Relaxed point defects in Pd5B (P21/c)

Each is one defect in a periodic cell, named by the atoms that it adds and removes. Nearby atoms may have rearranged, and its site needn't be the most stable one. Unless it was free, the lattice is the bulk crystal's, which may come from another functional.

One interstitial Pd atom (B12Pd61), relaxed in r2SCAN with the lattice free:
73
Lattice="-6.5845 0.246 -6.2527 -6.2969 -8.0446 0.0621 -13.1102 0.3804 6.3099" pbc="T T T"
Pd -12.54 -4.894 -5.115
Pd -7.975 -2.927 -4.509
Pd -10.493 -0.39 -4.347
Pd -14.151 -7.449 -3.863
B -9.798 -6.914 -3.924
Pd -9.873 -4.861 -3.823
Pd -12.288 -2.584 -3.335
Pd -11.656 -7.049 -3.073
Pd -14.291 -4.661 -3.033
Pd -14.188 -0.577 -2.926
Pd -7.199 -5.1 -2.762
Pd -9.771 -2.351 -2.553
B -9.059 -0.424 -2.541
Pd -7.125 -1.284 -2.355
Pd -16.226 -6.539 -2.315
Pd -16.105 -2.628 -2.263
Pd -9.077 -7.019 -1.93
Pd -11.665 -4.663 -1.739
Pd -11.695 -0.519 -1.66
Pd -18.007 -4.544 -1.604
Pd -4.636 -1.1 -1.262
Pd -13.615 -6.76 -1.114
B -13.63 -4.694 -1.116
Pd -13.618 -2.576 -0.96
Pd -19.869 -6.672 -0.905
B -19.962 -4.64 -0.915
Pd -9.091 -4.276 -0.944
Pd -6.507 -3.265 -0.855
Pd -19.901 -2.51 -0.816
B -7.169 -5.267 -0.691
Pd -9.086 -0.678 -0.459
Pd -15.519 -4.641 -0.333
Pd -15.433 -0.557 -0.206
Pd -21.839 -4.533 -0.109
Pd -11.113 -6.707 0.023
Pd -2.028 -1.084 -0.043
Pd -10.94 -2.594 0.132
Pd -17.296 -6.665 0.271
Pd -17.219 -2.59 0.366
Pd -23.653 -6.533 0.498
Pd -4.018 -3.111 0.612
Pd -8.552 -6.184 0.698
Pd -6.52 -0.78 0.716
Pd -12.895 -4.689 0.872
Pd -12.852 -0.554 0.939
Pd -19.124 -4.659 1.025
B -6.081 -2.795 1.023
B -12.813 -2.585 0.996
B -19.128 -2.55 1.142
Pd -19.115 -0.519 1.163
Pd -8.235 -2.855 1.365
Pd -14.663 -6.768 1.488
Pd -20.993 -6.632 1.686
Pd -14.768 -2.638 1.675
B -10.371 -6.605 1.934
Pd -10.318 -4.582 2.007
Pd -10.228 -0.771 2.133
B -16.59 -6.7 2.181
Pd -16.56 -4.653 2.28
Pd -16.567 -0.627 2.371
Pd -12.236 -6.764 2.733
Pd -12.131 -2.702 2.897
Pd -18.48 -6.72 2.952
Pd -18.368 -2.707 3.021
Pd -14.041 -4.744 3.43
Pd -13.937 -0.687 3.565
B -9.49 -0.839 4.118
Pd -15.853 -6.769 4.169
Pd -15.892 -2.791 4.29
B -15.817 -0.743 4.348
Pd -11.438 -0.767 4.806
Pd -17.739 -4.791 4.877
Pd -19.564 -6.816 5.56
